Relaxed structures: amorphous Zr55Ti45 oxide

A learned potential made each cell by melting and quenching, and DFT then relaxed it at 0 K.

A cell of the glass, with its volume free (O66Ti15Zr18), relaxed in r2SCAN+rVV10:
99
Lattice="10.4797 0 0 0 10.4797 0 0 0 10.4797" pbc="T T T"
O 6.518 6.48 0.025
O 4.576 1.137 0.125
Ti 2.365 8.108 0.201
Zr 7.57 2.837 0.279
O 5.708 3.707 0.276
O 3.756 4.955 0.425
Zr 0.192 2.132 0.585
O 2.655 10.059 0.622
O 2.31 2.484 0.84
O 9.439 6.428 0.95
Zr 1.751 4.704 1.034
O 8.493 8.851 1.013
O 4.043 7.944 1.068
O 0.709 8.457 1.15
Zr 4.898 10.015 1.281
Ti 7.742 5.984 1.451
O 0.15 0.409 1.668
O 8.713 1.945 1.746
O 6.569 0.549 1.928
Ti 4.838 4.376 1.933
O 0.166 3.714 1.959
O 7.92 4.287 1.988
Zr 8.625 10.362 2.205
Ti 1.744 10.227 2.378
O 1.409 6.119 2.51
O 5.783 5.768 2.576
Zr 10.241 7.421 2.649
O 5.193 2.713 2.695
O 3.623 0.228 2.835
O 3.142 4.202 2.935
O 8.094 6.962 3.025
O 5.367 8.716 3.262
O 2.035 8.756 3.387
Zr 9.26 3.486 3.522
O 9.821 9.229 3.546
O 1.606 1.273 3.675
Ti 6.412 1.386 3.675
Zr 3.416 2.171 3.717
O 7.661 0.058 4.115
Zr 6.35 7.113 4.166
Ti 3.73 8.814 4.239
O 7.311 2.816 4.339
Zr 1.933 5.596 4.415
O 9.654 1.689 4.533
O 3.653 6.916 4.524
O 0.789 3.806 4.554
O 0.214 6.687 4.642
O 4.985 1.218 4.744
O 8.698 4.811 4.932
Ti 0.798 2.044 5.329
Zr 9.319 9.981 5.387
O 5.919 5.541 5.484
O 7.909 7.864 5.622
O 3.402 9.86 5.631
O 2.811 2.255 5.802
O 3.257 4.7 5.821
O 5.42 8.122 5.83
Zr 7.128 3.958 6.073
O 0.529 0.379 6.182
Zr 9.573 6.749 6.372
Zr 4.272 6.431 6.61
O 10.235 8.591 6.664
Zr 4.203 0.827 6.778
O 2.413 7.22 6.804
O 5.877 2.265 6.853
O 8.002 10.223 6.895
O 0.934 5.159 7.08
Ti 6.742 8.666 7.115
O 0.736 2.773 7.174
Ti 2.338 3.788 7.17
O 8.368 2.722 7.259
O 8.276 5.314 7.298
O 5.712 10.171 7.527
Ti 7.194 1.286 7.721
O 5.678 7.171 8.087
Zr 0.839 10.184 8.083
O 2.929 0.216 8.239
O 5.829 4.673 8.162
O 3.223 5.236 8.295
Zr 9.818 4.047 8.395
Ti 1.676 6.579 8.359
O 7.985 7.726 8.416
O 3.517 2.747 8.536
O 10.19 6.47 8.523
Ti 7.195 5.971 8.736
O 3.428 7.752 9.142
O 1.149 8.43 9.064
O 9.588 9.97 9.102
Ti 4.512 4.119 9.33
O 6.908 1.478 9.436
O 1.06 1.126 9.522
O 9.267 2.503 9.692
O 0.805 4.024 9.781
O 8.128 4.687 9.752
Ti 2.947 1.281 9.923
Zr 9.618 8.192 9.855
Ti 5.086 7.653 9.973
O 5.835 9.197 10.143
O 1.692 6.389 10.357

A cell of the glass, with its volume free (O66Ti15Zr18), relaxed in r2SCAN+rVV10:
99
Lattice="10.5548 0 0 0 10.5548 0 0 0 10.5548" pbc="T T T"
Zr 4.797 6.989 0.02
O 10.507 6.228 0.176
O 1.813 8.895 0.154
Ti 8.052 2.302 0.446
Ti 8.292 9.311 0.367
O 9.055 0.62 0.482
O 2.831 6.668 0.64
O 6.149 2.628 0.696
O 8.835 3.913 0.741
O 6.683 8.031 0.654
Zr 0.578 0.047 0.799
O 4.127 9.01 0.826
O 10.028 8.876 0.891
Ti 1.523 5.363 0.972
Ti 4.613 3.614 1.426
O 5.326 5.396 1.35
O 5.888 0.285 1.524
O 2.888 4.267 1.778
O 0.371 1.705 1.986
O 7.903 5.949 1.973
Ti 5.876 9.122 2.047
Ti 2.71 8.204 2.083
O 0.536 4.458 2.343
O 7.834 9.464 2.271
O 3.799 2.022 2.384
O 1.677 9.86 2.426
O 8.004 2.34 2.522
O 4.542 7.638 2.563
O 1.556 6.819 2.667
Zr 8.97 4.374 2.773
Zr 1.913 2.749 2.882
Ti 6.204 5.928 3.017
Zr 5.895 1.488 3.1
O 5.589 3.625 3.152
Zr 9.475 1.373 3.676
O 6.645 7.639 3.785
O 5.635 9.868 3.831
O 9.854 9.925 3.945
Ti 1.133 5.687 4.091
O 2.89 8.598 4.132
O 7.429 4.958 4.215
O 9.89 5.83 4.175
O 9.844 3.227 4.257
O 1.087 1.39 4.38
O 4.936 5.878 4.377
Zr 7.902 9.23 4.368
O 7.541 0.881 4.457
Zr 1.332 9.884 4.548
O 1.852 3.902 4.589
Zr 4.717 8.057 4.766
O 4.898 1.889 5.028
Zr 5.598 4.08 5.33
O 8.66 7.79 5.514
O 1.735 6.426 5.585
Zr 8.641 5.775 5.865
O 2.569 0.179 6.011
O 9.541 1.49 6.03
Zr 0.584 2.863 6.018
O 7.143 3.035 6.154
Ti 7.747 1.373 6.315
O 0.345 9.361 6.328
Ti 4.332 0.796 6.369
O 5.032 9.622 6.354
O 7.854 9.97 6.466
O 9.909 4.307 6.641
O 6.711 5.537 6.631
O 4.379 7.166 6.572
O 4.226 4.444 6.674
Zr 2.907 5.886 7.209
O 6.116 0.988 7.448
O 9.661 6.708 7.422
O 1.703 4.082 7.541
Zr 9.024 8.628 7.534
O 6.958 7.939 7.583
Ti 1.298 10.31 7.578
O 1.012 1.61 7.742
O 3.826 1.953 7.801
Ti 5.763 6.565 7.803
Ti 6.143 9.615 8.108
O 2.748 9.496 8.265
Zr 0.033 5.144 8.485
O 1.372 6.791 8.619
O 0.046 9.505 8.825
O 4.081 6.08 8.865
Zr 2.351 2.684 9.037
O 8.776 4.824 9.021
O 4.988 8.479 9.042
Zr 5.594 2.191 9.16
O 7.615 2.283 9.246
O 7.639 9.86 9.167
O 6.419 6.024 9.514
O 4.985 0.367 9.606
O 8.912 7.783 9.629
Ti 0.468 7.881 9.896
Ti 3.478 9.915 9.865
O 4.033 3.266 10.092
O 1.284 4.129 10.086
O 2.153 0.874 10.167
Zr 8.195 6.002 10.475

A cell of the glass, with its volume free (O66Ti15Zr18), relaxed in r2SCAN+rVV10:
99
Lattice="10.5852 0 0 0 10.5852 0 0 0 10.5852" pbc="T T T"
Zr 1.177 8.977 0.236
O 5.591 1.87 0.303
O 10.56 2.384 0.413
Zr 6.491 10.453 0.505
Ti 6.766 3.232 0.556
Zr 5.931 6.605 0.648
O 8.345 4.584 0.749
O 8.199 1.047 0.824
O 1.71 0.223 1.039
O 1.487 4.791 0.997
O 2.977 2.432 1.136
Ti 10.139 4.344 1.061
O 6.242 8.543 1.143
O 5.544 4.654 1.529
O 4.482 10.401 1.515
Zr 3.404 4.31 1.722
O 3.743 6.581 1.77
O 8.83 8.509 1.99
O 1.288 8.138 2.112
Zr 1.183 1.737 2.311
O 7.146 2.997 2.424
O 10.103 5.72 2.403
O 6.816 6.63 2.646
O 10.018 3.149 2.658
O 6.855 10.496 2.65
Zr 8.52 1.482 2.813
Ti 7.244 8.593 2.886
Ti 2.862 7.325 3.15
O 10.287 0.574 3.166
Zr 10.144 7.666 3.176
O 1.961 3.489 3.429
Zr 6.441 4.745 3.399
O 2.794 1.081 3.531
Zr 4.517 10.435 3.469
O 4.515 3.866 3.567
O 1.594 6.301 4.034
Zr 10.387 4.615 4.19
O 5.644 8.813 4.239
O 2.968 9.086 4.192
O 5.179 1.468 4.42
O 4.068 6.615 4.407
O 8.339 8.861 4.446
Ti 3.367 2.663 4.483
O 8.251 4.301 4.487
O 8.021 1.115 4.716
O 9.494 6.462 4.767
O 0.233 8.712 4.916
O 6.452 5.977 5.213
O 10.55 2.91 5.407
Ti 5.666 7.613 5.636
Zr 9.251 10.236 5.636
Ti 1.858 9.368 5.695
Ti 6.483 1.44 5.808
O 3.298 4.069 5.887
Zr 2.787 5.998 5.871
O 6.333 3.222 6.031
O 0.66 0.175 6.149
O 2.909 1.68 6.099
Ti 7.397 4.631 6.22
O 0.643 5.255 6.234
Zr 10.246 7.182 6.452
O 4.161 7.603 6.626
O 1.65 7.653 6.686
O 5.322 0.479 6.837
O 7.794 0.515 7.02
Ti 0.012 3.521 7.035
O 6.548 8.489 7.072
O 8.865 4.151 7.285
O 9.416 8.942 7.254
Ti 3.178 2.848 7.436
O 2.568 9.766 7.381
O 6.554 5.409 7.704
Ti 6.428 10.101 7.92
Ti 1.287 0.511 7.974
O 10.429 1.873 7.97
O 3.21 5.797 7.981
O 9.162 6.596 8.034
O 1.648 3.73 8.072
O 4.741 3.363 8.158
Zr 3.325 7.991 8.521
Ti 4.911 5.08 8.729
O 2.654 1.476 8.791
Ti 8.701 8.196 9.054
Zr 8.246 5.059 9.193
O 7.824 9.935 9.424
O 5.259 10.325 9.406
O 0.34 10.443 9.356
O 7.968 2.868 9.516
O 4.837 7.053 9.531
Zr 1.771 5.2 9.582
O 1.758 7.227 9.622
Zr 9.389 1.416 9.735
O 10.296 4.82 9.734
O 6.278 4.749 9.983
O 7.606 6.954 9.984
O 2.944 9.415 9.956
O 3.657 4.67 10.237
O 9.985 8.218 10.196
Zr 3.534 0.803 10.577

A cell of the glass, with its volume free (O66Ti15Zr18), relaxed in r2SCAN+rVV10:
99
Lattice="10.5166 0 0 0 10.5166 0 0 0 10.5166" pbc="T T T"
O 9.182 7.589 0.165
Zr 9.719 9.637 0.335
O 9.8 2.771 0.408
O 9.841 5.267 0.384
O 3.415 9.257 0.439
O 1.177 0.246 0.495
O 1.79 2.916 1.009
O 5.912 1.269 1.169
O 7.622 9.276 1.155
O 1.668 5.405 1.334
Ti 7.451 7.414 1.255
O 5.611 7.566 1.325
O 4.388 4.461 1.445
Zr 5.433 9.728 1.363
O 0.59 8.53 1.481
O 9.33 0.573 1.745
O 7.251 3.993 1.748
Zr 0.013 6.589 1.777
Ti 2.219 9.506 1.828
Zr 0.177 2.105 2.233
Ti 2.702 4.155 2.238
Zr 5.706 2.822 2.464
O 8.501 6.494 2.533
O 9.71 3.806 2.79
O 3.966 10.111 2.84
O 2.538 7.999 2.926
O 1.661 0.508 2.971
O 3.867 2.443 3.234
O 6.354 9.684 3.341
Zr 8.183 0.119 3.377
O 1.548 3.31 3.51
Zr 8.161 4.607 3.617
O 6.942 1.868 3.709
O 0.471 6.451 3.763
O 9.161 8.952 3.804
O 3.178 5.298 3.859
Ti 3.119 0.857 3.976
O 9.98 1.355 4.024
O 6.078 4.356 4.072
O 6.028 7.1 4.164
Ti 2.297 7.058 4.41
Ti 5.075 5.805 4.837
Zr 5.231 9.028 4.934
Zr 9.723 7.571 5.003
O 8.469 3.243 5.222
Zr 2.236 3.834 5.322
O 8.75 5.801 5.304
O 3.883 7.438 5.27
O 5.203 0.756 5.39
O 3.152 10.007 5.396
O 8.194 0.537 5.499
O 1.164 8.135 5.534
O 2.668 1.834 5.723
Ti 9.994 1.845 5.743
Zr 6.803 2.033 5.917
O 4.184 4.079 6.001
O 6.91 8.766 6.137
O 0.332 3.466 6.152
O 2.059 5.674 6.2
O 5.705 5.964 6.645
O 0.114 0.353 6.719
Ti 3.854 0.734 6.732
Zr 8.869 4.471 6.905
O 9.568 8.477 6.867
O 6.885 3.759 7.117
O 8.868 2.083 7.326
Zr 1.131 9.207 7.278
O 4.724 9.347 7.315
Zr 8.394 10.217 7.385
Ti 5.086 4.272 7.553
O 6.713 0.785 7.697
O 4.678 2.232 7.661
Zr 6.475 7.565 7.676
Ti 2.083 6.099 7.946
O 8.094 6.236 7.929
O 0.218 6.423 7.898
O 2.639 0.062 8.296
O 2.563 7.882 8.25
O 3.975 5.361 8.606
Ti 9.417 7.422 8.692
O 7.845 8.668 8.708
O 9.474 4.06 8.82
Ti 4.04 9.021 8.971
Ti 9.543 2.099 9.097
O 0.928 2.317 9.056
O 1.718 4.784 9.145
O 0.191 8.831 9.075
O 9.224 0.31 9.247
O 5.075 7.518 9.222
Zr 5.797 1.604 9.452
O 5.881 4.037 9.589
Ti 2.196 1.251 9.825
O 7.686 2.318 9.76
O 5.429 10.124 9.781
O 3.805 1.853 10.13
Ti 0.696 4.088 10.388
Zr 8.014 4.206 10.428
Zr 5.025 5.698 10.413
O 7.053 6.082 10.465
